Relaxed surfaces of C13O9H9K9 (P-1)

Miller indices refer to the conventional cell with roughly a = 44.0 Å, b = 5.5 Å, c = 4.2 Å, alpha = 103.8°, beta = 90.4°, gamma = 91.9°. A slab's termination, or an adsorbate's site, needn't be the most stable one. Unless it was free, the lattice is the bulk crystal's, which may come from another functional.

A (100) slab (26 C, 18 H, 18 K and 18 O atoms), relaxed in r2SCAN+rVV10 with the first 61 atoms held:
80
Lattice="4.2399 0 0 -1.3423 5.3656 0 0 0 58.4663" pbc="T T F"
C -0.63 3.452 12.38
C 2.194 3.461 12.378
C 0.072 4.408 13.149
C 1.487 4.41 13.15
C 3.534 0.001 13.924
C -0.637 5.365 13.92
C 1.411 0.955 14.693
C 2.825 0.957 14.694
C 0.704 1.904 15.466
C 3.528 1.914 15.463
C 1.409 2.851 16.248
C 2.818 2.864 16.241
C 0.7 3.783 17.048
C -0.718 3.795 17.06
C 1.395 4.704 17.869
C 2.815 4.656 17.939
C 2.013 0.198 18.702
C 0.654 0.045 18.928
H 2.567 0.84 19.365
K 0.371 2.981 20.038
O 0.153 0.475 20.063
H 2.622 4.16 21.231
O 2.412 3.378 21.762
K 2.383 0.738 21.935
H 2.964 4.942 23.171
O 0.345 0.352 23.682
K 0.342 3.001 23.764
H 2.668 4.136 25.067
O 2.369 3.344 25.538
K 2.381 0.712 25.659
H 2.949 4.925 26.958
O 0.356 0.344 27.435
K 0.342 2.984 27.536
H 2.675 4.13 28.855
O 2.363 3.34 29.319
K 2.383 0.706 29.415
H 2.942 4.925 30.75
O 0.364 0.355 31.199
K 0.341 2.99 31.308
H 2.693 4.135 32.702
O 2.348 3.331 33.115
K 2.397 0.706 33.157
H 2.924 4.934 34.682
O 0.395 0.415 34.967
K 0.307 2.992 35.072
K 2.446 0.488 36.845
O 2.358 3.065 36.951
H 2.726 3.911 37.236
O 0.404 0.149 38.803
K 0.356 2.774 38.76
H 2.957 4.711 39.215
K 2.412 0.49 40.61
O 2.389 3.125 40.719
H 2.708 3.92 41.168
K 0.37 2.774 42.503
O 0.389 0.14 42.598
H 2.975 4.715 43.063
K 2.41 0.496 44.382
O 2.397 3.135 44.482
H 2.701 3.921 44.96
K 0.372 2.768 46.259
K 0.592 2.815 8.005
H 0.306 5.101 8.031
O 2.754 4.424 8.062
C 2.219 0.16 8.835
C 2.249 5.303 8.88
C 1.5 0.801 9.843
C 0.08 0.738 9.854
C 3.614 1.603 10.737
C 2.199 1.614 10.766
C 0.077 2.517 11.578
C 1.49 2.517 11.593
O 0.391 0.126 46.364
H 2.976 4.727 46.867
K 2.397 0.483 48.187
O 2.367 3.133 48.314
H 2.658 3.934 48.785
K 0.298 2.781 49.907
O 0.47 0.044 49.962
H 2.866 5.277 50.773

A (2-10) slab (52 C, 36 H, 36 K and 36 O atoms), relaxed in r2SCAN+rVV10 with the first 86 atoms held:
160
Lattice="4.2399 0 0 -1.4102 44.9531 0 0 0 30.8468" pbc="T T F"
K 2.555 12.879 12.546
O 0.534 14.698 12.548
C 0.782 43.895 12.793
C 2.193 43.899 12.793
H 0.331 4.447 13.041
O -0.389 28.144 13.038
K 1.83 29.962 13.04
H -0.06 24.67 13.151
K 2.557 16.579 13.283
O 0.549 18.418 13.304
C 0.885 3.67 13.539
O 2.744 5.059 13.536
H 0.171 22.572 13.546
K 0.515 6.946 13.646
C -1.342 42.953 13.578
C 0.073 42.952 13.58
C 2.244 3.861 13.734
O -0.383 31.85 13.786
K 1.83 33.657 13.799
H -0.077 28.443 13.904
K 2.591 20.27 14.022
C 0.161 2.684 14.218
C 2.98 2.743 14.279
O 0.54 22.126 14.319
H 0.189 26.429 14.311
O 2.552 8.583 14.369
K 0.517 10.592 14.405
C 0.775 42.009 14.366
C 2.191 42.009 14.357
K 1.859 37.314 14.512
O -0.34 35.546 14.562
H -0.085 32.156 14.655
C 0.856 1.698 14.96
C 2.273 1.713 14.951
H 2.831 7.93 15.028
K 2.542 23.843 14.961
O 0.509 25.832 15.002
O 2.542 12.261 15.115
K 0.515 14.273 15.15
H 0.196 30.147 15.057
C 0.065 41.06 15.145
C 2.896 41.055 15.13
H 3.173 5.874 15.413
H -0.131 35.912 15.433
C 0.146 0.731 15.717
C 2.977 0.726 15.702
K 2.528 27.513 15.697
O 0.501 29.524 15.732
H 2.846 11.639 15.79
O 2.534 15.953 15.845
H 0.211 33.856 15.819
K 0.501 17.943 15.886
C 0.77 40.073 15.896
C 2.187 40.088 15.887
H 3.127 9.63 16.192
K 1.184 4.472 16.335
O 3.383 6.24 16.285
K 2.526 31.194 16.442
H 2.853 15.357 16.536
O 2.503 19.66 16.528
O 0.49 33.203 16.478
C -0.559 44.73 16.49
C 0.857 44.729 16.48
C 0.063 39.042 16.568
C 2.882 39.101 16.628
K 0.452 21.516 16.825
H 3.12 13.343 16.943
K 1.213 8.129 17.048
O 3.426 9.936 17.061
C 0.799 37.924 17.113
K 2.528 34.839 17.201
H 2.871 19.213 17.301
O 0.299 36.727 17.311
C 2.158 38.115 17.308
C -1.266 43.786 17.269
C 1.56 43.787 17.267
O 2.493 23.368 17.543
K 0.486 25.207 17.564
H 3.102 17.115 17.695
K 1.213 11.823 17.807
O 3.432 13.642 17.809
H 2.712 37.339 17.806
C -0.56 42.84 18.054
C 0.851 42.844 18.053
O 2.508 27.088 18.299
K 0.487 28.907 18.301
H 1.65 5.431 7.655
O -0.174 6.096 8.141
C 2.206 4.714 8.232
K 1.901 7.928 8.25
C 3.572 4.924 8.406
C 0.066 3.819 9.006
C 1.49 3.759 8.953
O 3.837 9.61 9.21
K 1.903 11.574 9.239
C 2.186 2.785 9.718
C 3.604 2.801 9.703
H -0.047 8.909 9.776
O -0.406 13.318 9.982
K 1.871 15.276 9.989
H 0.339 6.888 10.129
C 0.07 1.812 10.46
C 1.48 1.816 10.475
H -0.05 12.639 10.575
O -0.439 17.025 10.688
K 1.809 18.958 10.689
O 0.548 7.216 11.015
H 0.238 10.615 10.952
K 2.598 5.512 11.052
C 2.187 0.852 11.242
C 3.604 0.853 11.231
H -0.076 16.372 11.306
O -0.511 20.76 11.254
K 1.726 22.582 11.584
H 0.203 14.347 11.706
K 2.57 9.139 11.766
O 0.585 10.964 11.788
H -0.099 20.279 11.984
C 0.074 44.85 12.013
C -1.342 44.852 12.011
O -0.44 24.391 12.306
K 1.874 26.266 12.368
H 0.18 18.122 12.459
H 2.863 23.664 18.388
K 1.169 15.52 18.479
O 3.483 17.395 18.541
C -1.266 41.887 18.836
C 1.559 41.889 18.834
H 3.142 21.507 18.863
H 2.839 27.438 19.14
O 2.458 30.822 19.058
K 0.473 32.647 19.081
K 1.317 19.204 19.262
H 3.119 25.414 19.541
O 3.554 21.026 19.593
C -0.561 40.933 19.615
C 0.856 40.933 19.605
O 2.495 34.57 19.832
K 0.444 36.273 19.795
H 2.805 31.171 19.895
K 1.233 22.828 20.157
O -0.758 24.761 20.158
H 3.093 29.147 20.272
C 1.563 39.969 20.372
C 2.973 39.974 20.387
H 2.704 34.898 20.718
K 1.172 26.51 20.858
O -0.792 28.468 20.865
H 3.09 32.877 21.071
C -0.561 38.985 21.144
C 0.857 39.001 21.128
K 1.14 30.212 21.608
O -0.794 32.176 21.637
C 2.976 37.967 21.841
C 1.553 38.026 21.894
C -0.53 36.862 22.44
K 1.142 33.858 22.597
C 0.837 37.072 22.615
O -1.023 35.69 22.706
H 1.393 36.355 23.191

A (100) slab (26 C, 18 H, 18 K and 18 O atoms), relaxed in r2SCAN+rVV10 with the first 62 atoms held:
80
Lattice="4.2399 0 0 -1.3423 5.3656 0 0 0 58.3313" pbc="T T F"
C 2.244 5.32 12.616
C 0.885 5.167 12.842
C 0.082 0.709 13.605
C 1.503 0.661 13.675
C 2.198 1.583 14.496
C 3.615 1.571 14.483
C 0.08 2.502 15.303
C 1.489 2.515 15.295
C -0.63 3.452 16.081
C 2.194 3.461 16.078
C 0.072 4.408 16.85
C 1.487 4.41 16.851
C 3.534 0.001 17.624
C -0.637 5.365 17.62
C 1.411 0.955 18.394
C 2.825 0.957 18.395
C 0.704 1.904 19.166
C 3.528 1.914 19.164
C 1.409 2.851 19.949
C 2.818 2.864 19.941
C 0.7 3.783 20.748
C -0.718 3.795 20.761
C 1.395 4.704 21.57
C 2.815 4.656 21.639
C 2.013 0.198 22.403
C 0.654 0.045 22.628
H 2.567 0.84 23.066
K 0.371 2.981 23.738
O 0.153 0.475 23.764
H 2.622 4.16 24.932
O 2.412 3.378 25.463
K 2.383 0.738 25.636
H 2.964 4.942 26.872
O 0.345 0.352 27.383
K 0.342 3.001 27.464
H 2.668 4.136 28.767
O 2.369 3.344 29.239
K 2.381 0.712 29.36
H 2.949 4.925 30.658
O 0.356 0.344 31.136
K 0.342 2.984 31.236
H 2.675 4.13 32.556
O 2.363 3.34 33.02
K 2.383 0.706 33.115
H 2.942 4.925 34.45
O 0.364 0.355 34.899
K 0.341 2.99 35.008
H 2.693 4.135 36.403
O 2.348 3.331 36.816
K 2.397 0.706 36.858
H 2.924 4.934 38.382
O 0.395 0.415 38.668
K 0.307 2.992 38.773
K 2.446 0.488 40.546
O 2.358 3.065 40.651
H 2.726 3.911 40.936
O 0.404 0.149 42.503
K 0.356 2.774 42.461
H 2.957 4.711 42.916
K 2.412 0.49 44.31
O 2.389 3.125 44.419
H 2.708 3.92 44.868
H 0.11 0.284 7.183
O 3.781 0.102 7.939
K 2.671 2.751 7.928
H 0.286 1.582 9.17
O 0.614 2.417 9.543
K 0.526 5.025 9.705
K 2.687 2.38 11.458
O 2.744 4.881 11.487
H 0.336 4.51 12.191
K 0.367 2.776 46.188
O 0.394 0.132 46.282
H 2.975 4.733 46.783
K 2.396 0.492 48.109
O 2.367 3.146 48.242
H 2.661 3.945 48.712
K 0.299 2.794 49.839
O 0.475 0.055 49.891
H 2.857 5.287 50.693

A (001) slab (130 C, 90 H, 90 K and 90 O atoms), relaxed in r2SCAN+rVV10:
400
Lattice="5.5309 0 0 3.7368 44.0784 0 0 0 36.5191" pbc="T T F"
C 4.141 3.825 7.246
O 5.699 5.692 7.46
K 2.564 6.297 7.552
C 3.243 3.169 7.803
C 4.983 4.772 7.943
H 5.594 10.445 8.174
K 5.193 38.902 8.2
C 6.314 42.589 8.226
H 5.876 14.084 8.431
C 4.545 0.047 8.492
H 5.798 17.823 8.595
H 5.725 21.416 8.693
H 5.243 35.713 8.732
C 5.392 41.912 8.701
C 0.978 1.583 8.871
O 5.57 9.795 8.883
H 5.638 24.844 8.883
C 7.257 43.375 8.927
H 5.527 28.578 9.005
C 2.883 3.045 9.137
H 5.438 32.3 9.053
C 5.439 0.807 9.215
O 5.88 13.531 9.219
K 2.82 9.729 9.347
O 5.232 36.51 9.276
C 4.778 4.599 9.356
O 5.792 17.373 9.445
O 5.709 21.281 9.644
H 7.201 38.808 9.564
C 8.772 40.268 9.617
C 1.814 2.296 9.679
K 3.097 13.525 9.696
O 5.621 25.171 9.787
O 5.515 29.044 9.846
O 5.431 32.843 9.848
C 3.766 3.831 9.957
H 5.468 5.114 10.004
K 3.03 17.375 9.951
O 2.605 7.276 10.12
K 8.057 36.518 10.133
C 5.056 41.806 10.064
H 3.055 6.423 10.164
K 5.421 7.657 10.185
K 2.952 21.242 10.198
C 7.817 39.469 10.175
K 2.859 25.102 10.31
K 2.752 28.953 10.321
K 8.196 32.723 10.285
C 6.999 43.333 10.375
C 4.019 41.026 10.555
C 5.196 0.771 10.691
K 5.804 11.598 10.824
C 5.932 42.579 10.905
C 1.593 2.267 11.083
K 5.832 15.44 11.076
C 4.12 0.003 11.22
K 5.747 19.289 11.301
C 3.53 3.798 11.391
O 2.905 11.389 11.402
K 5.397 34.8 11.416
K 5.653 23.135 11.505
C 0.509 1.503 11.574
K 5.566 26.996 11.563
K 5.494 30.841 11.616
C 7.62 39.255 11.584
O 2.922 15.251 11.667
C 2.462 3.012 11.934
H 3.53 11.916 11.927
O 2.834 19.118 11.877
O 5.162 5.512 11.954
H 4.407 9.857 12.043
O 6.967 38.23 11.963
C 3.781 41.013 11.961
O 2.73 23.046 12.076
O 2.636 26.966 12.149
O 8.017 34.594 12.082
H 3.527 15.824 12.172
O 8.108 30.785 12.202
C 4.336 4.577 12.305
C 5.691 42.557 12.304
H 4.251 13.877 12.396
H 3.421 19.7 12.395
K 1.979 6.14 12.503
C 8.293 40.191 12.486
O 5.045 9.376 12.588
H 4.19 17.748 12.613
H 3.347 23.622 12.564
H 3.276 27.51 12.637
H 3.116 35.156 12.568
C 7.621 44.052 12.633
H 3.213 31.345 12.678
O 4.84 13.243 12.838
H 4.048 21.645 12.808
C 4.613 41.797 12.826
H 3.947 25.561 12.924
H 4.379 37.056 12.872
C 0.265 1.468 12.983
O 4.801 17.116 13.025
H 3.926 29.41 13.016
H 3.916 33.257 13.003
K 2.073 9.581 13.211
O 4.678 21.015 13.194
C 6.544 43.295 13.167
C 2.189 2.973 13.333
O 4.586 24.961 13.34
C 4.727 0.708 13.512
K 1.955 13.359 13.472
O 4.559 28.84 13.479
O 4.482 32.678 13.537
O 4.315 36.357 13.536
C 4.122 4.38 13.675
K 1.901 17.221 13.716
H 6.49 38.78 13.792
C 1.113 2.204 13.856
C 8.026 40.235 13.888
K 7.282 21.134 13.981
K 7.182 25.018 14.044
K 7.037 36.368 14.006
K 7.165 28.88 14.122
K 7.108 32.708 14.108
C 3.035 3.698 14.211
C 4.389 41.782 14.225
H 4.809 4.87 14.344
K 4.831 7.467 14.255
C 7.062 39.399 14.464
K 4.794 11.341 14.61
C 6.311 43.271 14.573
K 4.712 15.213 14.844
C 8.85 41.019 14.753
C 4.496 0.679 14.918
O 1.878 7.476 14.942
K 4.638 19.095 15.051
C 5.235 42.52 15.1
C 0.895 2.153 15.262
H 2.54 6.85 15.27
O 1.831 11.323 15.304
K 4.355 22.961 15.252
K 4.417 26.88 15.319
K 4.391 30.772 15.416
K 4.167 38.228 15.365
C 7.157 44.002 15.45
O 1.752 15.183 15.509
K 4.329 34.572 15.452
C 2.761 3.724 15.617
H 2.518 10.762 15.701
O 1.676 19.08 15.675
C 5.348 1.401 15.794
O 6.88 23.031 15.79
C 7.004 39.161 15.835
H 3.245 8.786 15.915
H 2.433 14.621 15.912
O 6.985 26.888 15.974
C 1.74 2.896 16.145
O 4.063 5.715 16.1
H 3.154 12.672 16.131
H 2.367 18.559 16.111
O 6.971 30.742 16.086
O 6.91 34.509 16.143
C 8.612 40.989 16.158
H 3.081 16.545 16.316
H 2.078 23.429 16.287
O 6.504 38.03 16.263
O 3.867 9.348 16.405
H 7.662 27.417 16.426
C 3.454 4.629 16.501
H 3.069 20.538 16.513
H 7.631 31.298 16.53
C 4.995 42.497 16.504
O 3.808 13.208 16.608
H 7.56 35.09 16.568
H 2.776 25.429 16.666
C 7.627 40.132 16.703
O 3.754 17.077 16.77
H 2.798 29.333 16.809
K 0.886 5.764 16.929
H 8.299 33.187 16.946
C 6.925 43.967 16.852
O 3.832 20.904 16.98
C 3.917 41.748 17.035
K 0.926 9.347 17.077
O 3.464 24.876 17.066
H 8.146 36.989 17.077
C 5.109 1.368 17.201
O 3.472 28.769 17.22
K 6.384 13.165 17.295
O 3.442 32.653 17.397
C 5.847 43.215 17.383
C 1.489 2.858 17.549
K 6.338 17.054 17.467
O 3.321 36.446 17.456
K 6.329 20.999 17.639
C 4.037 0.615 17.731
K 6.036 24.876 17.749
C 3.335 4.398 17.868
K 6.043 28.75 17.914
K 6.008 32.589 18.05
H 5.717 38.805 17.985
C 0.421 2.093 18.081
K 5.883 36.265 18.119
C 7.34 40.179 18.102
C 2.314 3.621 18.417
K 3.771 7.534 18.401
C 3.702 41.706 18.438
H 3.936 4.994 18.534
K 3.646 11.21 18.47
K 3.611 15.049 18.605
C 6.318 39.401 18.651
K 3.618 18.923 18.77
C 5.617 43.184 18.788
K 3.324 22.8 18.88
C 8.164 40.941 18.97
C 3.807 0.584 19.136
O 0.801 7.354 19.063
O 6.211 11.146 19.122
K 3.316 26.745 19.052
K 3.27 30.634 19.224
O 6.182 15.03 19.299
C 4.544 42.431 19.318
H 1.508 6.811 19.442
K 3.197 34.452 19.443
C 0.206 2.051 19.484
O 6.189 18.923 19.453
O 5.821 22.895 19.539
H 1.355 10.612 19.573
K 3.237 38.036 19.59
H 1.325 14.466 19.71
O 5.899 26.722 19.75
C 6.465 43.91 19.667
C 2.026 3.667 19.816
H 6.878 18.37 19.854
O 5.845 30.591 19.911
C 4.658 1.302 20.015
H 2.094 8.709 19.951
H 2.023 12.502 19.989
H 6.584 23.261 20.006
C 6.2 39.17 20.018
H 1.992 16.382 20.093
O 5.786 34.451 20.115
H 2.045 20.37 20.232
H 6.572 27.254 20.203
O 3.149 5.769 20.256
C 1.042 2.81 20.361
O 2.743 9.291 20.377
O 2.682 13.057 20.433
H 7.286 25.24 20.409
H 6.499 31.127 20.388
O 5.591 38.084 20.419
C 7.913 40.904 20.374
O 2.669 16.911 20.545
H 7.221 29.178 20.607
H 6.408 35.013 20.604
C 2.649 4.639 20.684
O 2.774 20.768 20.729
C 4.306 42.398 20.726
O 2.446 24.719 20.845
H 7.136 33.037 20.818
C 6.893 40.075 20.902
O 7.902 28.616 21.01
K 5.324 9.227 21.067
K 5.263 13.027 21.103
C 6.234 43.876 21.069
K 5.486 5.571 21.154
K 5.237 16.92 21.2
O 7.823 32.477 21.215
H 7.114 36.949 21.249
K 5.298 20.838 21.267
C 8.758 41.646 21.258
C 4.419 1.279 21.419
K 5.016 24.704 21.468
O 7.776 36.323 21.577
C 5.157 43.12 21.601
K 4.941 28.586 21.675
C 0.803 2.78 21.767
C 3.343 0.528 21.946
K 4.86 32.458 21.91
C 2.592 4.4 22.055
H 4.845 38.929 22.175
C 5.265 2.017 22.294
K 4.822 36.332 22.264
C 6.618 40.101 22.308
K 2.545 11.091 22.412
K 2.489 14.919 22.397
K 2.617 7.431 22.513
K 2.471 18.781 22.475
K 2.371 22.665 22.538
C 1.627 3.564 22.631
H 3.163 5.019 22.728
C 8.541 41.595 22.663
K 7.753 26.578 22.803
C 5.531 39.419 22.844
O 5.338 7.442 22.984
O 5.172 11.121 22.982
O 5.094 14.96 23.04
K 7.699 30.44 23.047
C 4.927 43.091 23.007
O 5.067 18.838 23.18
C 7.465 40.826 23.186
O 4.976 22.784 23.325
K 7.581 34.218 23.308
C 3.11 0.504 23.352
H 5.737 10.543 23.516
H 5.727 14.389 23.503
O 4.853 26.683 23.494
C 3.858 42.331 23.536
H 5.275 6.743 23.647
H 5.707 18.238 23.595
C 5.041 2.002 23.693
H 5.606 22.155 23.711
O 4.814 30.556 23.681
H 6.441 12.455 23.841
H 6.378 16.289 23.882
H 5.464 26.051 23.906
O 4.608 34.424 23.931
C 5.769 43.826 23.886
C 1.361 3.608 24.033
H 1.007 8.643 23.951
H 6.307 20.177 23.955
K 7.674 37.659 24.016
H 6.233 24.099 24.124
H 5.403 29.922 24.123
C 3.962 1.242 24.215
C 5.317 39.222 24.214
O 1.546 13.015 24.317
H 6.126 27.976 24.347
O 1.637 9.205 24.437
O 1.487 16.833 24.371
O 6.923 20.753 24.443
H 5.246 33.943 24.476
C 0.342 2.786 24.558
O 2.687 5.57 24.556
O 6.819 24.681 24.642
H 6.124 31.883 24.592
O 4.491 38.287 24.566
C 7.191 40.787 24.586
C 2.033 4.544 24.935
K 4.159 12.958 24.903
O 6.732 28.548 24.852
C 3.614 42.296 24.945
K 4.087 16.803 24.956
K 4 20.664 25.014
K 4.257 8.999 25.104
O 6.749 32.41 25.117
C 6.124 40.001 25.128
K 3.907 24.51 25.218
C 5.534 43.796 25.3
K 3.822 28.359 25.443
C 8.06 41.532 25.436
C 3.721 1.22 25.614
K 3.85 32.201 25.695
C 4.458 43.028 25.828
C 5.635 2.773 25.964
C 2.655 0.467 26.144
K 1.457 11.076 26.234
K 1.37 14.846 26.198
K 6.795 18.697 26.21
C 1.837 4.33 26.344
K 6.702 22.557 26.321
K 4.232 36.142 26.334
K 1.597 7.281 26.387
O 7.048 36.523 26.399
H 6.598 37.376 26.355
C 4.598 1.993 26.455
H 4.186 38.685 26.515
K 6.623 26.424 26.568
C 5.888 39.968 26.562
O 4.223 10.957 26.671
O 4.139 14.755 26.673
O 4.033 18.628 26.732
K 6.556 30.274 26.823
C 7.839 41.504 26.84
C 0.882 3.531 26.902
O 3.945 22.518 26.875
H 2.452 4.992 26.955
O 3.862 26.426 27.075
O 4.421 7.29 27.243
K 6.834 34.07 27.172
C 4.875 39.201 27.164
O 3.774 30.268 27.3
C 4.214 42.992 27.304
C 6.771 40.754 27.382
H 4.215 11.499 27.466
H 4.126 15.222 27.514
C 2.396 0.424 27.592
H 4.016 18.955 27.636
O 4.083 34.004 27.636
C 8.676 42.217 27.648
C 4.261 1.887 27.819
H 4.41 8.086 27.788
H 3.928 22.384 27.826
H 3.856 25.977 27.924
C 5.109 43.752 28.027
H 3.778 29.716 28.088
C 3.34 1.21 28.293
K 4.46 4.897 28.319
H 4.06 33.354 28.345
C 4.671 39.027 28.576
C 6.411 40.631 28.716
K 7.089 37.502 28.968
O 3.955 38.107 29.059
C 5.513 39.974 29.273

A (401) slab (78 C, 54 H, 54 K and 54 O atoms), relaxed in r2SCAN+rVV10 with the first 90 atoms held:
240
Lattice="5.5309 0 0 2.3219 47.2576 0 0 0 27.2233" pbc="T T F"
C 0.733 5.221 11.448
H 1.633 22.358 11.438
K 5.688 30.736 11.46
C 5.254 4.266 11.608
O 6.566 36.822 11.616
O 1.287 10.436 11.771
C 2.599 42.992 11.779
C 3.123 2.41 11.892
K 2.164 16.522 11.927
H 6.22 24.899 11.949
C 7.12 42.037 11.939
C 2.03 1.519 12.039
H 2.43 35.191 11.995
O 2.364 22.421 12.066
K 2.977 28.456 12.108
H 7.25 37.133 12.228
H 1.221 5.589 12.334
O 3.126 34.577 12.274
K 4.022 40.46 12.312
C 7.681 47.009 12.331
K 3.857 10.281 12.398
H 6.12 13.663 12.508
O 4.725 16.209 12.471
C 6.581 46.126 12.478
K 4.886 22.325 12.607
O 5.539 28.335 12.722
H 5.415 15.598 12.765
K 5.682 34.238 12.816
C 4.4 44.346 12.77
C 4.863 3.838 12.908
C 3.324 43.434 12.913
C 3.855 2.846 13.036
K 1.167 8.059 13.072
O 1.277 13.933 13.133
H 1.408 26.595 13.053
O 6.4 40.141 13.067
C 6.939 41.337 13.122
C 1.677 1.027 13.318
K 2.161 20.007 13.29
O 2.105 26.019 13.398
H 6.233 28.572 13.354
H 2.395 38.754 13.415
C 0.584 0.142 13.464
K 2.983 31.974 13.469
O 3.72 7.656 13.634
O 3.104 38.117 13.59
H 4.428 7.019 13.809
K 3.841 13.8 13.755
O 4.719 19.755 13.825
C 6.239 45.632 13.759
H 6.122 17.202 13.87
K 4.663 25.766 13.933
C 5.147 44.747 13.905
C 5.416 4.436 14.101
O 5.547 31.841 14.09
O 0.424 5.633 14.156
H 5.415 19.179 14.17
K 5.657 37.714 14.151
C 2.968 42.927 14.188
C 3.5 2.339 14.311
C 7.492 41.936 14.315
K 1.142 11.535 14.407
C 2.423 1.427 14.453
O 1.285 17.439 14.501
H 6.939 30.176 14.459
K 1.938 23.449 14.616
H 6.235 32.111 14.716
C 2.565 46.905 14.745
O 2.099 29.565 14.752
K 2.966 35.493 14.826
K 2.801 5.313 14.911
O 3.698 11.196 14.95
H 5.603 40.185 14.89
C 6.996 46.022 14.892
H 5.104 8.641 14.995
K 3.847 17.318 15.116
H 4.394 10.583 15.229
O 4.459 23.352 15.158
C 4.794 44.254 15.185
C 5.235 3.737 15.284
H 6.135 20.874 15.274
K 4.659 29.252 15.296
C 3.7 43.364 15.331
C 4.225 2.781 15.445
O 5.537 35.338 15.452
O 5.788 8.951 15.607
C 7.101 41.508 15.615
K 1.135 15.038 15.763
H 5.191 23.415 15.785
C 6.091 40.553 15.775
H 2.756 37.943 7.527
H 2.976 24.037 7.733
H 2.324 14.445 8.059
C 2.425 43.868 8.108
C 3.38 44.654 8.133
C 4.017 3.991 8.158
H 0.42 6.005 8.151
C 3.105 3.184 8.32
H 5.169 18.167 8.32
H 3.897 36.14 8.322
K 4.47 41.583 8.301
H 5.713 30.445 8.404
O 2.598 37.891 8.473
C 0.733 1.234 8.575
K 4.476 12.117 8.649
K 2.372 17.227 8.577
O 2.975 23.556 8.565
C 5.311 0.466 8.76
O 5.12 17.309 8.752
K 2.881 29.67 8.811
O 4.205 35.332 8.754
O 5.635 29.637 8.921
C 5.372 45.979 8.911
O 2.577 14.339 8.982
H 2.9 26.757 8.976
C 5.781 5.509 9.1
K 5.745 23.568 9.052
K 6.873 35.598 9.07
C 4.317 45.111 9.058
C 4.855 4.478 9.183
H 5.78 20.522 9.23
O 6.83 42.113 9.24
H 4.694 8.844 9.28
K 1.867 9.274 9.252
H 3.729 39.115 9.31
C 7.615 43.086 9.267
C 2.653 2.544 9.472
O 4.57 9.762 9.548
C 1.583 1.669 9.606
K 3.057 21.301 9.71
O 2.873 27.225 9.818
K 4.149 33.222 9.872
C 7.207 47.127 9.943
K 5.029 15.15 10.005
O 4.158 39.683 9.985
O 5.759 21.017 10.058
C 6.12 46.262 10.069
K 5.653 27.414 10.17
K 6.804 39.24 10.17
C 0.914 5.956 10.256
O 1.574 7.095 10.263
C 3.943 44.47 10.339
C 4.526 3.852 10.458
H 1.601 19.461 10.528
C 2.884 43.531 10.463
C 3.451 2.932 10.604
O 6.693 33.029 10.628
O 2.276 18.788 10.702
K 3.983 37.031 10.785
C 1.26 1.142 10.9
H 2.408 31.572 10.883
K 2.235 12.81 10.996
K 2.925 24.865 10.979
C 0.165 0.258 11.056
O 4.873 12.739 11.109
O 3.037 30.872 11.148
H 1.858 33.532 11.077
H 6.611 41.686 11.06
K 3.805 6.647 11.208
H 0.586 10.158 11.164
K 4.882 18.651 11.325
C 5.806 45.741 11.349
H 5.444 12.01 11.391
O 5.472 24.71 11.372
C 4.718 44.847 11.485
C 2.106 0.926 15.739
H 6.91 33.763 15.833
C 1.018 0.032 15.874
O 1.352 21.063 15.852
K 1.942 27.122 15.898
K 3.019 39.127 16.015
H 4.966 12.242 16.147
O 3.787 14.901 16.075
O 1.951 33.034 16.115
H 6.238 35.616 16.06
H 0.213 4.088 16.163
K 3.898 20.909 16.244
K 4.589 32.963 16.227
C 6.658 45.515 16.168
H 4.416 14.201 16.341
C 5.563 44.631 16.323
K 2.841 8.742 16.438
O 4.547 26.985 16.521
O 5.662 12.745 16.596
C 3.373 42.842 16.619
H 5.222 26.312 16.695
C 3.939 2.243 16.761
C 2.298 41.921 16.765
C 2.881 1.304 16.884
O 5.25 38.679 16.961
C 5.91 39.818 16.967
K 5.551 6.534 17.053
K 1.171 18.36 17.054
O 2.665 6.09 17.238
O 6.596 24.757 17.165
K 1.794 30.624 17.218
C 3.026 46.769 17.154
C 7.47 45.904 17.281
K 2.674 12.551 17.351
O 3.951 18.549 17.406
K 3.767 24.473 17.513
C 5.241 44.105 17.617
O 2.254 36.011 17.675
C 4.171 43.229 17.751
H 3.095 6.658 17.913
H 2.129 36.929 17.943
C 4.74 2.688 17.956
O 5.525 3.66 17.983
H 6.575 25.252 17.994
K 4.957 36.5 17.971
C 7.5 41.295 18.04
C 6.574 40.264 18.123
C 2.506 0.663 18.165
K 5.482 10.176 18.154
H 3.924 19.017 18.247
K 6.609 22.205 18.171
O 4.247 31.434 18.242
O 1.188 16.137 18.303
C 3.773 47.052 18.313
K 3.943 16.104 18.412
O 2.619 10.442 18.469
O 1.704 28.465 18.471
C 7.044 45.308 18.463
K 4.452 28.547 18.646
K 2.348 33.656 18.575
C 6.091 44.54 18.648
O 3.849 22.217 18.658
O 4.226 7.882 18.75
H 1.111 15.328 18.819
K 2.354 4.191 18.922
H 2.926 9.634 18.901
H 1.655 27.606 18.903
C 3.719 42.589 18.903
C 3.443 1.12 19.091
C 4.398 1.906 19.115
H 6.404 39.769 19.072
C 2.806 41.782 19.065
H 4.499 31.329 19.164
H 3.848 21.737 19.49
H 4.068 7.831 19.696
